Relaxed surfaces of Lu2O2Se (P-3m1)

Miller indices refer to the conventional cell with roughly a = 3.7 Å, c = 6.6 Å. A slab's termination, or an adsorbate's site, needn't be the most stable one. Unless it was free, the lattice is the bulk crystal's, which may come from another functional.

A (01-11) slab (10 Lu, 10 O and 5 Se atoms), relaxed in r2SCAN:
25
Lattice="3.7422 0 0 -1.8711 7.4247 0 0 0 28.6081" pbc="T T F"
O 1.871 4.141 7.797
Se 0 0.024 8.212
Lu 0 5.088 8.369
Lu 1.871 2.199 8.728
O 0 3.13 9.449
O 0 5.647 10.506
Lu 1.871 6.621 11.204
Se 1.871 1.394 11.415
Lu 0 3.652 11.552
O 1.871 4.625 12.237
O 1.871 7.058 13.434
Lu 1.871 0.585 14.183
Se 0 2.829 14.304
Lu 1.871 5.073 14.425
O 0 6.025 15.174
O 1.871 1.033 16.371
Lu 0 2.006 17.056
Se 1.871 4.265 17.193
Lu 0 6.462 17.404
O 0 0.012 18.102
O 0 2.528 19.159
Lu 1.871 3.46 19.88
Lu 0 0.57 20.239
Se 0 5.634 20.396
O 1.871 1.517 20.812
